Relaxed structures from a DFT study of interstitial Cu inside the layer in free-standing monolayer 2H-MoTe2

They can include metastable forms and reference structures, such as a clean host or a free molecule. Learned potentials proposed many of the starting structures, and made any amorphous part.

A slab (CuMo36Te72, charge -2, net moment 1 μB), relaxed in HSE06:
109
Lattice="21.0747 0 0 -10.5374 18.2512 0 0 0 20" pbc="T T F"
Te -1.754 5.265 8.117
Te 5.112 17.132 8.114
Te 7.047 2.014 8.221
Te 10.552 2.026 8.21
Te 14.076 2.003 8.22
Te 0.041 2.211 8.236
Te 5.262 5.082 8.229
Te 8.787 5.067 8.218
Te 12.312 5.061 8.226
Te 15.839 5.061 8.221
Te 1.768 5.207 8.156
Te 7.03 8.11 8.212
Te 10.542 8.11 8.215
Te 14.055 8.108 8.213
Te -3.521 8.164 8.212
Te 0.01 8.185 8.215
Te 3.523 8.153 8.203
Te 5.243 11.132 8.201
Te -5.252 11.151 8.198
Te -1.754 11.173 8.2
Te 1.739 11.164 8.199
Te 8.767 11.153 8.226
Te 12.308 11.151 8.224
Te 3.452 14.147 8.209
Te 6.924 14.134 8.181
Te -6.958 14.153 8.178
Te -3.489 14.184 8.221
Te -0.012 14.183 8.198
Te 10.543 14.186 8.234
Te -8.66 17.138 8.198
Te 8.706 17.107 8.249
Te -5.176 17.197 8.156
Te -1.734 17.224 8.203
Te 1.719 17.217 8.216
Te 3.535 2.013 8.266
Te 17.656 1.954 8.306
Mo 10.53 0 10
Cu 1.203 0.614 9.997
Mo 19.605 0.849 9.999
Mo 5.308 3.047 10
Mo 8.808 3.036 10
Mo 12.315 3.019 10
Mo 15.822 3.03 10
Mo 1.843 3.298 10
Mo -1.709 3.435 9.999
Mo -3.492 6.148 10
Mo 7.031 6.093 10
Mo 10.547 6.082 10
Mo 14.081 6.081 10
Mo -0.008 6.172 10
Mo 3.495 6.158 10
Mo -5.274 9.145 10
Mo 5.271 9.13 10
Mo 8.78 9.117 10
Mo 12.303 9.112 10
Mo -1.757 9.173 10
Mo 1.772 9.17 10
Mo -6.971 12.148 10
Mo 3.483 12.135 10
Mo 6.96 12.14 10
Mo 10.54 12.145 10
Mo -3.499 12.152 10
Mo -0.007 12.173 10
Mo 8.656 15.031 10
Mo -8.669 15.077 9.999
Mo -5.229 15.207 10
Mo -1.729 15.202 10
Mo 1.719 15.18 10
Mo 5.169 15.175 10
Mo 6.729 17.982 10
Mo -6.823 18.146 9.999
Mo -3.467 18.209 10
Mo 3.483 18.204 10
Te 3.535 2.012 11.733
Te 17.656 1.954 11.693
Te 8.707 17.107 11.75
Te 7.047 2.014 11.779
Te 10.553 2.027 11.79
Te 14.076 2.003 11.78
Te 0.041 2.211 11.763
Te 5.262 5.082 11.771
Te 8.787 5.067 11.782
Te 12.312 5.061 11.774
Te 15.84 5.061 11.778
Te 1.768 5.207 11.844
Te 7.03 8.11 11.788
Te 10.542 8.11 11.785
Te 14.055 8.107 11.787
Te -3.521 8.164 11.788
Te 0.01 8.184 11.785
Te 3.523 8.152 11.797
Te 5.243 11.132 11.799
Te -5.252 11.151 11.802
Te -1.754 11.173 11.8
Te 1.739 11.164 11.802
Te 8.767 11.153 11.774
Te 12.308 11.151 11.776
Te 3.452 14.147 11.792
Te 6.924 14.134 11.82
Te -6.959 14.154 11.821
Te -3.489 14.184 11.779
Te -0.012 14.183 11.802
Te 10.543 14.187 11.765
Te -8.662 17.14 11.798
Te -5.177 17.197 11.843
Te -1.734 17.224 11.798
Te 1.719 17.218 11.784
Te -1.755 5.265 11.883
Te 5.113 17.132 11.886

A slab (CuMo36Te72, charge +1), relaxed in HSE06:
109
Lattice="21.0747 0 0 -10.5374 18.2512 0 0 0 20" pbc="T T F"
Te 0.218 2.154 8.085
Te 17.344 2.154 8.085
Te -1.755 5.225 8.146
Te 8.781 16.984 8.09
Te -8.648 17.159 8.149
Te 5.135 17.159 8.147
Te 3.597 2.03 8.262
Te 7.052 2.033 8.31
Te 10.509 2.033 8.309
Te 13.965 2.03 8.26
Te 1.801 5.142 8.26
Te 5.289 5.081 8.325
Te 8.781 5.076 8.334
Te 12.273 5.081 8.324
Te 15.762 5.143 8.258
Te 3.531 8.133 8.311
Te 7.031 8.108 8.333
Te 10.531 8.108 8.332
Te 14.031 8.133 8.31
Te -3.527 8.158 8.295
Te 0.015 8.158 8.295
Te 5.259 11.126 8.31
Te 8.781 11.129 8.327
Te 12.303 11.127 8.31
Te -5.265 11.156 8.31
Te -1.756 11.169 8.306
Te 1.753 11.156 8.311
Te 6.985 14.12 8.261
Te 10.578 14.12 8.261
Te -6.993 14.16 8.298
Te -3.5 14.189 8.305
Te -0.013 14.188 8.305
Te 3.481 14.159 8.297
Te -5.223 17.228 8.296
Te -1.757 17.233 8.313
Te 1.71 17.227 8.295
Cu 19.318 1.014 8.958
Mo -1.756 3.249 9.907
Mo -10.358 18.149 9.909
Mo 6.845 18.149 9.908
Mo 1.834 3.088 10.015
Mo 15.727 3.089 10.013
Mo -3.496 6.088 10.038
Mo -0.016 6.088 10.039
Mo 8.781 15.114 10.017
Mo -8.772 15.221 10.041
Mo 5.258 15.221 10.04
Mo -7.03 18.234 10.041
Mo 3.518 18.234 10.039
Mo 7.038 0.01 10.101
Mo 10.524 0.011 10.1
Mo 5.292 3.031 10.095
Mo 8.781 3.044 10.118
Mo 12.27 3.031 10.093
Mo 3.514 6.108 10.094
Mo 7.03 6.087 10.123
Mo 10.533 6.087 10.122
Mo 14.049 6.108 10.093
Mo -1.756 9.141 10.085
Mo 1.771 9.133 10.1
Mo 5.273 9.124 10.119
Mo 8.782 9.117 10.123
Mo 12.289 9.123 10.118
Mo 15.791 9.134 10.099
Mo 3.514 12.149 10.101
Mo 14.049 12.149 10.101
Mo -3.511 12.169 10.103
Mo -0.002 12.17 10.103
Mo 7.002 12.153 10.095
Mo 10.56 12.154 10.095
Mo -5.255 15.203 10.087
Mo -1.756 15.206 10.103
Mo 1.742 15.203 10.086
Te -0.02 2.018 11.646
Te 17.581 2.018 11.645
Te 8.78 17.258 11.645
Te 3.501 2.019 11.843
Te 14.061 2.02 11.841
Te -1.756 5.085 11.845
Te 1.743 5.065 11.843
Te 15.82 5.065 11.842
Te 7.022 14.208 11.845
Te 10.54 14.208 11.846
Te -8.77 17.23 11.848
Te 5.257 17.23 11.847
Te 7.027 2.026 11.904
Te 10.536 2.026 11.904
Te 5.259 5.064 11.889
Te 8.782 5.069 11.914
Te 12.303 5.064 11.887
Te -3.512 8.1 11.856
Te -0.001 8.1 11.857
Te 3.511 8.114 11.903
Te 7.025 8.111 11.915
Te 10.538 8.111 11.915
Te 14.051 8.114 11.902
Te -5.266 11.154 11.894
Te -1.756 11.151 11.89
Te 1.754 11.154 11.894
Te 5.265 11.152 11.905
Te 8.781 11.163 11.887
Te 12.297 11.152 11.904
Te -7.034 14.201 11.857
Te -3.514 14.197 11.891
Te 0.002 14.197 11.891
Te 3.522 14.201 11.857
Te -5.279 17.243 11.859
Te -1.756 17.235 11.893
Te 1.767 17.243 11.857

A slab (CuMo36Te72, net moment 1 μB), relaxed in HSE06:
109
Lattice="21.0747 0 0 -10.5374 18.2512 0 0 0 20" pbc="T T F"
Te 0.16 2.148 8.135
Te 17.399 2.147 8.136
Te -1.758 5.24 8.132
Te 8.779 17.038 8.117
Te -8.619 17.153 8.112
Te 5.105 17.153 8.113
Te 3.583 2.018 8.255
Te 7.049 2.031 8.289
Te 10.511 2.031 8.289
Te 13.977 2.018 8.255
Te 1.786 5.132 8.259
Te 5.282 5.078 8.305
Te 8.78 5.077 8.31
Te 12.278 5.079 8.304
Te 15.774 5.132 8.26
Te 3.527 8.132 8.294
Te 7.028 8.113 8.31
Te 10.531 8.113 8.31
Te 14.033 8.132 8.294
Te -3.527 8.16 8.283
Te 0.013 8.159 8.284
Te 5.259 11.134 8.29
Te 8.78 11.145 8.31
Te 12.301 11.134 8.29
Te -5.264 11.155 8.29
Te -1.757 11.167 8.288
Te 1.75 11.155 8.291
Te 6.984 14.146 8.252
Te 10.576 14.146 8.252
Te -6.99 14.159 8.284
Te -3.498 14.183 8.283
Te -0.017 14.183 8.283
Te 3.476 14.16 8.285
Te -5.209 17.221 8.273
Te -1.757 17.227 8.288
Te 1.695 17.22 8.274
Cu 19.318 0.987 9.168
Mo -1.76 3.312 9.933
Mo -10.256 18.123 9.933
Mo 6.743 18.126 9.933
Mo 1.833 3.08 10.012
Mo 15.727 3.081 10.012
Mo -3.489 6.106 10.036
Mo -0.026 6.104 10.036
Mo 8.78 15.124 10.009
Mo -8.758 15.228 10.028
Mo 5.244 15.228 10.029
Mo -7.002 18.211 10.029
Mo 3.487 18.21 10.029
Mo 7.046 0.003 10.078
Mo 10.514 0.003 10.078
Mo 5.292 3.029 10.073
Mo 8.78 3.045 10.092
Mo 12.268 3.029 10.073
Mo 3.514 6.109 10.077
Mo 7.027 6.089 10.097
Mo 10.532 6.089 10.097
Mo 14.045 6.11 10.076
Mo -1.758 9.148 10.073
Mo 1.77 9.139 10.083
Mo 5.272 9.129 10.096
Mo 8.78 9.123 10.098
Mo 12.288 9.129 10.095
Mo 15.791 9.139 10.083
Mo 3.508 12.145 10.081
Mo 14.053 12.144 10.081
Mo -3.51 12.169 10.083
Mo -0.004 12.168 10.084
Mo 6.997 12.166 10.076
Mo 10.564 12.166 10.076
Mo -5.242 15.199 10.067
Mo -1.758 15.2 10.081
Mo 1.727 15.199 10.068
Te 8.78 17.293 11.622
Te -0.018 2.022 11.653
Te 17.575 2.023 11.655
Te 3.511 2.007 11.825
Te 14.048 2.008 11.825
Te 1.743 5.067 11.828
Te 15.817 5.068 11.828
Te -3.516 8.115 11.847
Te 0.001 8.114 11.846
Te -7.024 14.195 11.836
Te 3.51 14.196 11.836
Te 7.018 14.221 11.829
Te 10.543 14.221 11.829
Te -5.256 17.233 11.845
Te 1.741 17.233 11.846
Te 7.028 2.024 11.878
Te 10.531 2.025 11.877
Te -1.758 5.122 11.871
Te 5.26 5.063 11.864
Te 8.78 5.071 11.885
Te 12.3 5.063 11.864
Te 3.513 8.116 11.881
Te 7.025 8.114 11.888
Te 10.535 8.114 11.888
Te 14.047 8.117 11.88
Te -5.266 11.156 11.877
Te -1.757 11.156 11.873
Te 1.751 11.156 11.877
Te 5.265 11.156 11.883
Te 8.78 11.173 11.861
Te 12.296 11.157 11.883
Te -3.51 14.192 11.873
Te -0.005 14.192 11.873
Te -8.721 17.21 11.876
Te -1.757 17.229 11.873
Te 5.207 17.211 11.876

A slab (CuMo36Te72, charge -1), relaxed in HSE06:
109
Lattice="21.0747 0 0 -10.5374 18.2512 0 0 0 20" pbc="T T F"
Te -1.749 5.232 8.115
Te 1.782 5.206 8.147
Te 5.12 17.14 8.11
Te -5.185 17.205 8.149
Te 7.046 2.019 8.221
Te 10.549 2.027 8.205
Te 14.071 2.007 8.214
Te 0.057 2.196 8.22
Te 5.27 5.09 8.221
Te 8.787 5.069 8.217
Te 12.31 5.061 8.227
Te 15.833 5.058 8.214
Te -3.526 8.148 8.218
Te 7.033 8.115 8.212
Te 10.541 8.106 8.208
Te 14.051 8.107 8.21
Te 0.014 8.166 8.22
Te 3.531 8.158 8.203
Te 5.253 11.145 8.197
Te 8.769 11.145 8.219
Te 12.299 11.149 8.231
Te -5.262 11.154 8.194
Te -1.759 11.164 8.203
Te 1.742 11.164 8.202
Te 3.461 14.15 8.203
Te -7.001 14.176 8.206
Te -3.505 14.185 8.225
Te -0.014 14.183 8.198
Te 6.966 14.163 8.224
Te 10.535 14.166 8.191
Te 8.716 17.136 8.214
Te -8.688 17.154 8.209
Te -1.739 17.225 8.203
Te 1.724 17.22 8.224
Te 17.646 1.95 8.316
Te 3.539 2.024 8.267
Mo 10.526 0.006 10
Cu 1.236 0.679 9.996
Mo 19.632 0.835 10
Mo 8.81 3.038 9.999
Mo 12.312 3.015 10
Mo 15.809 3.037 10
Mo 5.307 3.061 9.999
Mo 1.825 3.313 9.999
Mo -1.697 3.406 10
Mo -3.495 6.114 10
Mo 0.012 6.131 10
Mo 7.031 6.096 9.999
Mo 10.544 6.085 10
Mo 14.084 6.081 10
Mo 3.502 6.155 9.999
Mo 5.277 9.143 10
Mo 8.789 9.116 10
Mo 12.295 9.102 10
Mo 15.792 9.145 10
Mo -1.757 9.155 10
Mo 1.776 9.163 10
Mo -3.511 12.145 9.999
Mo 3.494 12.142 10
Mo 6.979 12.135 10
Mo -6.979 12.153 9.999
Mo -0.01 12.171 10
Mo 10.521 12.166 9.999
Mo 8.767 15.089 10
Mo 12.292 15.075 9.998
Mo -5.247 15.229 9.999
Mo -1.736 15.202 9.999
Mo 1.727 15.173 10
Mo 5.168 15.194 10
Mo 6.751 17.964 10
Mo -6.829 18.154 9.998
Mo -3.479 18.212 9.999
Mo 3.501 18.22 10
Te 3.539 2.023 11.73
Te 17.646 1.95 11.684
Te 7.046 2.019 11.777
Te 10.549 2.027 11.794
Te 14.07 2.007 11.786
Te 0.057 2.197 11.779
Te 5.27 5.089 11.777
Te 8.787 5.069 11.782
Te 12.31 5.062 11.772
Te 15.833 5.059 11.786
Te -3.526 8.148 11.781
Te 7.033 8.115 11.787
Te 10.541 8.106 11.791
Te 14.051 8.108 11.789
Te 0.014 8.166 11.779
Te 3.531 8.158 11.795
Te 5.253 11.145 11.802
Te 8.769 11.145 11.78
Te 12.299 11.149 11.768
Te -5.262 11.154 11.805
Te -1.759 11.164 11.796
Te 1.742 11.164 11.797
Te 3.461 14.15 11.797
Te -7.002 14.177 11.792
Te -3.505 14.185 11.773
Te -0.014 14.183 11.801
Te 6.966 14.163 11.775
Te 10.536 14.166 11.807
Te 8.715 17.136 11.786
Te -8.691 17.156 11.784
Te -5.186 17.205 11.849
Te -1.74 17.225 11.795
Te 1.724 17.219 11.776
Te -1.749 5.233 11.884
Te 1.783 5.205 11.851
Te 5.12 17.14 11.89

A slab (CuMo36Te72, charge -2, net moment 1 μB), relaxed in HSE06:
109
Lattice="21.0747 0 0 -10.5374 18.2512 0 0 0 20" pbc="T T F"
Te 7.023 2.02 8.132
Te 10.535 2.02 8.137
Te 8.784 5.065 8.137
Te 12.317 5.056 8.149
Te -1.751 5.183 8.093
Te 3.513 8.115 8.135
Te 7.028 8.11 8.13
Te 10.543 8.111 8.137
Te 14.056 8.118 8.137
Te -3.509 8.153 8.149
Te -5.26 11.163 8.138
Te -1.754 11.17 8.132
Te 1.75 11.158 8.131
Te 5.267 11.152 8.135
Te 12.3 11.159 8.132
Te -3.502 14.19 8.129
Te -0.013 14.186 8.132
Te -8.692 17.186 8.087
Te -1.76 17.225 8.138
Te 1.723 17.215 8.149
Te 5.174 17.176 8.093
Te 3.494 1.994 8.191
Te 14.056 1.984 8.194
Te 1.733 5.076 8.172
Te 5.252 5.055 8.156
Te 15.848 5.087 8.194
Te 0.003 8.136 8.169
Te 8.785 11.175 8.156
Te -7.002 14.186 8.165
Te 3.493 14.181 8.169
Te 7.009 14.213 8.172
Te 10.558 14.229 8.19
Te -5.248 17.223 8.165
Te 17.579 2.019 8.326
Te -0.051 2.012 8.368
Te 8.77 17.289 8.368
Mo 7.049 0.001 9.93
Mo 5.29 3.017 9.936
Mo 8.776 3.033 9.92
Mo 12.269 3.026 9.935
Mo 3.504 6.109 9.935
Mo 7.027 6.085 9.918
Mo 10.546 6.079 9.918
Mo 14.051 6.114 9.935
Mo 5.274 9.123 9.919
Mo 8.781 9.123 9.918
Mo 12.299 9.135 9.92
Mo -5.273 9.15 9.929
Mo -1.763 9.178 9.936
Mo 1.775 9.153 9.929
Mo -7.013 12.147 9.93
Mo 3.499 12.138 9.929
Mo -3.499 12.179 9.927
Mo -0.005 12.171 9.926
Mo 6.999 12.163 9.935
Mo 10.57 12.162 9.936
Mo -5.224 15.184 9.939
Mo -1.759 15.193 9.927
Mo 1.708 15.19 9.936
Mo -0.023 18.243 9.929
Mo 1.815 3.1 9.986
Mo 15.752 3.073 9.981
Mo -1.796 3.415 10.036
Mo -0.033 6.124 9.967
Mo -3.439 6.172 9.965
Mo 8.76 15.13 9.986
Mo -8.702 15.239 9.972
Mo 5.218 15.218 9.967
Mo -10.203 18.059 10.043
Mo 3.473 18.144 9.965
Mo 6.683 18.1 10.036
Mo -7.01 18.168 9.972
Cu 19.331 1.008 10.628
Te 3.553 2.001 11.734
Te 7.04 2.024 11.722
Te 10.52 2.023 11.716
Te 14.003 1.988 11.723
Te 5.27 5.067 11.7
Te 8.784 5.069 11.698
Te 12.3 5.066 11.707
Te 15.817 5.131 11.723
Te 3.524 8.128 11.716
Te 7.031 8.109 11.704
Te 10.54 8.109 11.698
Te 14.046 8.13 11.716
Te -3.518 8.188 11.735
Te 0.011 8.173 11.717
Te 5.261 11.136 11.716
Te 12.305 11.143 11.722
Te -5.257 11.163 11.717
Te -1.753 11.18 11.726
Te 1.748 11.159 11.723
Te 8.785 11.154 11.7
Te -6.974 14.158 11.727
Te -3.491 14.183 11.731
Te -0.021 14.18 11.726
Te 3.466 14.156 11.717
Te 6.982 14.158 11.75
Te 10.581 14.174 11.734
Te -5.21 17.212 11.727
Te -1.758 17.223 11.717
Te 1.688 17.205 11.735
Te 0.11 2.113 11.81
Te 17.441 2.098 11.804
Te 1.767 5.127 11.75
Te 8.763 17.1 11.809
Te -1.754 5.272 11.893
Te -8.612 17.14 11.913
Te 5.096 17.135 11.893

A slab (CuMo36Te72, charge -2, net moment 1 μB), relaxed in HSE06:
109
Lattice="21.0747 0 0 -10.5374 18.2512 0 0 0 20" pbc="T T F"
Te -1.753 5.272 8.104
Te -8.611 17.141 8.087
Te 5.096 17.135 8.107
Te 0.11 2.114 8.191
Te 17.441 2.096 8.194
Te 1.769 5.127 8.247
Te 8.764 17.103 8.191
Te 3.554 2.001 8.264
Te 7.041 2.024 8.277
Te 10.52 2.023 8.284
Te 14.002 1.99 8.273
Te 5.271 5.067 8.299
Te 8.786 5.07 8.3
Te 12.302 5.067 8.291
Te 15.821 5.132 8.278
Te 3.525 8.129 8.282
Te 7.032 8.109 8.295
Te 10.541 8.11 8.301
Te 14.047 8.13 8.282
Te -3.517 8.19 8.261
Te 0.012 8.173 8.284
Te 5.262 11.136 8.283
Te 12.306 11.144 8.276
Te -5.256 11.164 8.282
Te -1.752 11.181 8.271
Te 1.749 11.159 8.276
Te 8.786 11.155 8.298
Te -6.973 14.159 8.272
Te -3.49 14.184 8.267
Te -0.02 14.181 8.273
Te 3.466 14.156 8.281
Te 6.983 14.159 8.25
Te 10.583 14.175 8.265
Te -5.209 17.213 8.273
Te -1.757 17.224 8.281
Te 1.689 17.205 8.265
Cu 19.332 1.01 9.378
Mo 1.817 3.103 10.013
Mo 15.752 3.071 10.017
Mo -1.797 3.418 9.964
Mo -0.031 6.121 10.031
Mo -3.434 6.177 10.034
Mo 8.763 15.131 10.013
Mo -8.701 15.24 10.028
Mo 5.217 15.217 10.032
Mo -10.203 18.06 9.957
Mo 3.474 18.147 10.034
Mo 6.685 18.098 9.964
Mo -7.01 18.169 10.028
Mo 7.051 0.002 10.068
Mo 5.29 3.016 10.063
Mo 8.776 3.035 10.078
Mo 12.271 3.027 10.064
Mo 3.504 6.111 10.064
Mo 7.029 6.087 10.081
Mo 10.547 6.079 10.08
Mo 14.052 6.116 10.063
Mo -5.272 9.149 10.07
Mo 5.275 9.122 10.08
Mo 8.782 9.125 10.081
Mo 12.301 9.136 10.078
Mo -1.764 9.179 10.062
Mo 1.777 9.154 10.07
Mo -7.013 12.148 10.068
Mo 3.499 12.139 10.07
Mo -3.497 12.18 10.072
Mo -0.004 12.17 10.072
Mo 7 12.163 10.064
Mo 10.571 12.163 10.063
Mo -5.223 15.184 10.06
Mo -1.759 15.194 10.072
Mo 1.711 15.189 10.063
Mo -0.023 18.243 10.07
Te -0.05 2.015 11.63
Te 8.771 17.289 11.633
Te 17.579 2.018 11.673
Te 3.495 1.995 11.809
Te 14.057 1.986 11.806
Te 1.735 5.077 11.828
Te 5.253 5.056 11.842
Te 12.319 5.058 11.85
Te 15.852 5.088 11.801
Te 0.003 8.136 11.827
Te 8.787 11.176 11.843
Te -7.001 14.186 11.834
Te 3.493 14.181 11.831
Te 7.01 14.214 11.826
Te 10.559 14.229 11.809
Te -5.247 17.224 11.833
Te 1.724 17.215 11.849
Te 7.024 2.021 11.866
Te 10.536 2.021 11.861
Te 8.786 5.066 11.862
Te -1.75 5.184 11.908
Te 3.514 8.116 11.864
Te 7.029 8.111 11.869
Te 10.545 8.112 11.861
Te 14.057 8.119 11.862
Te -3.508 8.155 11.851
Te -5.258 11.163 11.859
Te -1.753 11.17 11.867
Te 1.751 11.158 11.868
Te 5.267 11.152 11.863
Te 12.301 11.16 11.866
Te -3.501 14.19 11.87
Te -0.012 14.187 11.866
Te -8.69 17.187 11.913
Te -1.758 17.226 11.862
Te 5.174 17.176 11.906

A slab (CuMo36Te72, charge +1), relaxed in rev-vdW-DF2:
109
Lattice="21.2289 0 0 -10.6145 18.3848 0 0 0 20" pbc="T T F"
Te 0.189 2.154 8.077
Te 17.498 2.154 8.078
Te -1.771 5.264 8.119
Te 8.843 17.144 8.077
Te -8.711 17.286 8.118
Te 5.17 17.287 8.119
Te 3.611 2.041 8.234
Te 14.077 2.042 8.236
Te 1.803 5.173 8.234
Te 15.885 5.173 8.235
Te 7.036 14.237 8.234
Te 10.652 14.237 8.233
Te 7.1 2.05 8.276
Te 10.589 2.05 8.276
Te 5.323 5.118 8.287
Te 8.844 5.114 8.297
Te 12.365 5.118 8.289
Te -3.554 8.216 8.266
Te 0.013 8.216 8.266
Te 3.554 8.19 8.276
Te 7.08 8.169 8.296
Te 10.608 8.168 8.296
Te 14.134 8.189 8.277
Te -5.305 11.237 8.277
Te 1.764 11.238 8.277
Te 5.299 11.212 8.275
Te 8.844 11.216 8.288
Te 12.389 11.211 8.276
Te -1.77 11.251 8.272
Te -7.046 14.265 8.266
Te -3.527 14.293 8.272
Te -0.014 14.293 8.272
Te 3.506 14.265 8.266
Te -5.262 17.354 8.265
Te -1.77 17.36 8.278
Te 1.722 17.355 8.266
Cu 19.459 1.022 9.083
Mo -1.771 3.298 9.927
Mo -10.413 18.269 9.926
Mo 6.872 18.27 9.927
Mo 1.837 3.105 10.012
Mo 15.85 3.106 10.014
Mo -3.519 6.135 10.038
Mo -0.022 6.135 10.037
Mo 8.845 15.24 10.012
Mo -8.832 15.337 10.036
Mo 5.291 15.337 10.037
Mo -7.083 18.364 10.036
Mo 3.542 18.365 10.038
Mo 7.089 0.012 10.089
Mo 10.599 0.012 10.09
Mo 5.325 3.056 10.083
Mo 8.844 3.069 10.105
Mo 12.363 3.056 10.084
Mo 3.538 6.15 10.083
Mo 7.079 6.132 10.108
Mo 10.609 6.132 10.109
Mo 14.149 6.15 10.085
Mo -1.77 9.209 10.078
Mo 1.784 9.2 10.089
Mo 5.309 9.192 10.105
Mo 8.844 9.188 10.108
Mo 12.378 9.191 10.105
Mo 15.904 9.201 10.09
Mo 3.539 12.239 10.089
Mo 7.057 12.246 10.083
Mo 10.631 12.246 10.083
Mo 14.149 12.238 10.089
Mo -3.538 12.259 10.092
Mo -0.003 12.259 10.092
Mo -5.294 15.314 10.077
Mo -1.77 15.318 10.092
Mo 1.753 15.313 10.078
Te -0.021 2.032 11.683
Te 17.708 2.033 11.685
Te 8.844 17.386 11.682
Te 3.525 2.034 11.858
Te 7.076 2.044 11.914
Te 10.612 2.044 11.915
Te 14.163 2.034 11.86
Te -1.77 5.14 11.886
Te 1.754 5.102 11.858
Te 5.297 5.102 11.899
Te 8.844 5.108 11.922
Te 12.39 5.103 11.901
Te 15.934 5.103 11.86
Te -3.541 8.166 11.873
Te 0 8.166 11.873
Te 3.537 8.172 11.913
Te 7.075 8.171 11.922
Te 10.612 8.172 11.923
Te 14.151 8.173 11.914
Te -5.307 11.237 11.906
Te -1.77 11.235 11.904
Te 1.766 11.237 11.906
Te 5.306 11.235 11.914
Te 8.844 11.246 11.899
Te 12.382 11.235 11.914
Te -7.083 14.302 11.872
Te -3.54 14.3 11.904
Te -0.001 14.3 11.904
Te 3.543 14.301 11.872
Te 7.073 14.315 11.859
Te 10.615 14.315 11.859
Te -8.818 17.348 11.885
Te 5.278 17.348 11.886
Te -5.313 17.368 11.872
Te -1.77 17.362 11.905
Te 1.772 17.368 11.873

A slab (CuMo36Te72, net moment 1 μB), relaxed in rev-vdW-DF2:
109
Lattice="21.2289 0 0 -10.6145 18.3848 0 0 0 20" pbc="T T F"
Te 0.155 2.14 8.116
Te 17.544 2.153 8.11
Te -1.765 5.27 8.114
Te 8.86 17.18 8.108
Te -8.7 17.286 8.106
Te 5.157 17.278 8.088
Te 3.601 2.03 8.241
Te 14.093 2.028 8.234
Te 1.792 5.166 8.242
Te 15.898 5.161 8.238
Te 7.037 14.253 8.231
Te 10.649 14.251 8.235
Te 7.098 2.044 8.27
Te 10.595 2.043 8.266
Te 5.32 5.113 8.276
Te 8.846 5.111 8.287
Te 12.373 5.11 8.282
Te -3.551 8.213 8.268
Te 0.013 8.222 8.26
Te 3.551 8.188 8.272
Te 7.081 8.17 8.287
Te 10.611 8.169 8.287
Te 14.138 8.186 8.272
Te -5.304 11.236 8.271
Te -1.771 11.25 8.267
Te 1.762 11.239 8.268
Te 5.299 11.217 8.266
Te 8.844 11.225 8.285
Te 12.389 11.215 8.27
Te -7.047 14.267 8.269
Te -3.526 14.288 8.265
Te -0.016 14.288 8.261
Te 3.503 14.264 8.261
Te -5.255 17.347 8.256
Te 1.718 17.348 8.256
Te -1.769 17.353 8.268
Cu 19.444 1.005 9.211
Mo -1.74 3.339 9.949
Mo 6.801 18.239 9.944
Mo -10.349 18.278 9.947
Mo 1.83 3.098 10.016
Mo 15.858 3.096 10.014
Mo -3.51 6.135 10.04
Mo -0.032 6.158 10.04
Mo 8.842 15.243 10.014
Mo -8.831 15.345 10.037
Mo 5.281 15.344 10.031
Mo -7.064 18.336 10.037
Mo 3.537 18.34 10.031
Mo 7.095 0.001 10.081
Mo 10.595 0.004 10.079
Mo 12.367 3.047 10.074
Mo 5.329 3.057 10.074
Mo 8.849 3.064 10.092
Mo 3.545 6.149 10.075
Mo 7.077 6.129 10.096
Mo 10.614 6.13 10.097
Mo 14.153 6.146 10.078
Mo -1.766 9.215 10.075
Mo 1.781 9.207 10.083
Mo 5.311 9.196 10.094
Mo 8.846 9.189 10.097
Mo 12.38 9.192 10.097
Mo 15.905 9.203 10.085
Mo 3.535 12.235 10.08
Mo 14.152 12.235 10.084
Mo -3.537 12.257 10.086
Mo -0.005 12.259 10.084
Mo 7.051 12.254 10.075
Mo 10.635 12.252 10.078
Mo -5.283 15.312 10.073
Mo -1.769 15.312 10.083
Mo 1.744 15.308 10.068
Te -0.005 2.042 11.71
Te 17.725 2.028 11.68
Te 8.848 17.411 11.666
Te 3.533 2.025 11.847
Te 14.165 2.02 11.85
Te 1.754 5.107 11.849
Te 7.079 2.04 11.899
Te 10.615 2.038 11.901
Te 5.298 5.1 11.89
Te 8.846 5.106 11.906
Te 12.394 5.095 11.887
Te 15.938 5.095 11.854
Te -1.766 5.163 11.907
Te -3.54 8.17 11.867
Te 0.003 8.179 11.875
Te 3.539 8.173 11.9
Te 7.076 8.171 11.907
Te 10.614 8.17 11.91
Te 14.152 8.17 11.904
Te -5.306 11.236 11.901
Te -1.77 11.238 11.898
Te 1.765 11.239 11.899
Te 5.305 11.237 11.904
Te 12.382 11.236 11.906
Te 8.842 11.251 11.885
Te -7.079 14.3 11.862
Te -3.536 14.296 11.898
Te -0.003 14.297 11.897
Te 3.536 14.298 11.86
Te 7.067 14.323 11.854
Te 10.613 14.322 11.856
Te -8.795 17.338 11.908
Te 5.253 17.333 11.912
Te -5.297 17.36 11.874
Te -1.768 17.356 11.897
Te 1.763 17.36 11.865
